Relaxed surfaces of Li3BiSn2O8 (P43212)

Miller indices refer to the conventional cell with roughly a = 8.7 Å, c = 8.7 Å. A slab's termination, or an adsorbate's site, needn't be the most stable one. Unless it was free, the lattice is the bulk crystal's, which may come from another functional.

A (001) slab (4 Bi, 12 Li, 32 O and 8 Sn atoms), relaxed in HSE06+D4 with the first 29 atoms held:
56
Lattice="8.7506 0 0 0 8.7506 0 0 0 23.2613" pbc="T T F"
Li 2.78 0.85 6.534
O 0.916 1.312 6.657
O 5.664 0.906 6.825
O 3.096 2.702 6.885
O 1.261 5.29 6.948
Li 3.057 5.771 6.936
O 7.496 7.674 7.023
O 3.433 7.825 7.15
Bi 7.73 1.003 7.155
Sn 1.319 3.391 7.244
O 5.252 5.67 7.189
Sn 5.471 7.665 7.194
O 7.845 3.129 7.286
Li 0.033 6.371 7.947
Li 4.384 2.176 8.125
O 7.709 1.137 9.221
O 3.233 5.628 9.245
O 5.273 7.56 9.243
Sn 3.109 7.7 9.194
O 0.991 3.198 9.255
O 5.582 3.283 9.268
Bi 5.278 5.323 9.265
O 3.204 0.977 9.374
Sn 7.709 3.206 9.38
O 7.461 5.331 9.406
O 1.089 7.727 9.385
Li 1.148 1.265 9.489
Li 2.101 4.384 10.353
Li 6.477 8.742 10.409
Li 5.532 3.089 11.225
O 5.474 5.409 11.341
O 3.069 7.805 11.338
Sn 3.328 1.167 11.361
O 7.573 3.411 11.371
O 1.205 1.074 11.479
O 5.356 1.182 11.482
O 3.334 3.235 11.488
Sn 7.487 5.434 11.534
O 0.896 5.579 11.479
O 7.627 7.496 11.48
Bi 0.901 7.804 11.465
Li 0 2.177 12.62
Li 4.397 6.792 12.816
O 3.478 1.291 13.437
Sn 5.694 1.016 13.482
Bi 3.36 3.4 13.523
Sn 1.1 5.463 13.509
O 0.884 7.448 13.515
O 7.822 5.307 13.566
O 3.122 5.453 13.659
O 7.456 1.699 13.832
Li 7.405 7.352 13.775
O 5.633 7.873 13.772
O 1.336 3.487 13.891
O 5.251 3.119 14.069
Li 7.119 3.532 14.138

A (001) slab with H added as an adsorbate (4 Bi, 1 H, 12 Li, 32 O and 8 Sn atoms, net moment 1 μB), relaxed in HSE06+D4 with the first 29 atoms held:
57
Lattice="8.7506 0 0 0 8.7506 0 0 0 23.2613" pbc="T T F"
Li 2.78 0.85 6.534
O 0.916 1.312 6.657
O 5.664 0.906 6.825
O 3.096 2.702 6.885
O 1.261 5.29 6.948
Li 3.057 5.771 6.936
O 7.496 7.674 7.023
O 3.433 7.825 7.15
Bi 7.73 1.003 7.155
Sn 1.319 3.391 7.244
O 5.252 5.67 7.189
Sn 5.471 7.665 7.194
O 7.845 3.129 7.286
Li 0.033 6.371 7.947
Li 4.384 2.176 8.125
O 7.709 1.137 9.221
O 3.233 5.628 9.245
O 5.273 7.56 9.243
Sn 3.109 7.7 9.194
O 0.991 3.198 9.255
O 5.582 3.283 9.268
Bi 5.278 5.323 9.265
O 3.204 0.977 9.374
Sn 7.709 3.206 9.38
O 7.461 5.331 9.406
O 1.089 7.727 9.385
Li 1.148 1.265 9.489
Li 2.101 4.384 10.353
Li 6.477 8.742 10.409
Li 5.478 3.154 11.334
O 5.481 5.406 11.334
O 3.058 7.81 11.334
Sn 3.329 1.192 11.364
O 5.382 1.151 11.447
O 7.597 3.417 11.381
O 1.212 1.085 11.453
Sn 7.493 5.454 11.507
O 0.892 5.607 11.453
O 7.62 7.514 11.463
Bi 0.899 7.818 11.458
O 3.334 3.218 11.629
Li 0.161 2.345 12.417
Li 4.368 6.772 12.905
Sn 5.646 0.958 13.422
O 3.511 1.142 13.431
O 7.802 5.332 13.528
Sn 1.109 5.461 13.483
O 0.822 7.465 13.511
O 7.653 1.507 13.671
Bi 3.362 3.328 13.723
O 3.092 5.483 13.703
Li 7.416 7.227 13.722
O 5.485 2.949 13.847
O 1.165 3.49 13.788
O 5.719 7.859 13.86
Li 7.27 3.518 13.96
H 8.202 0.924 14.201
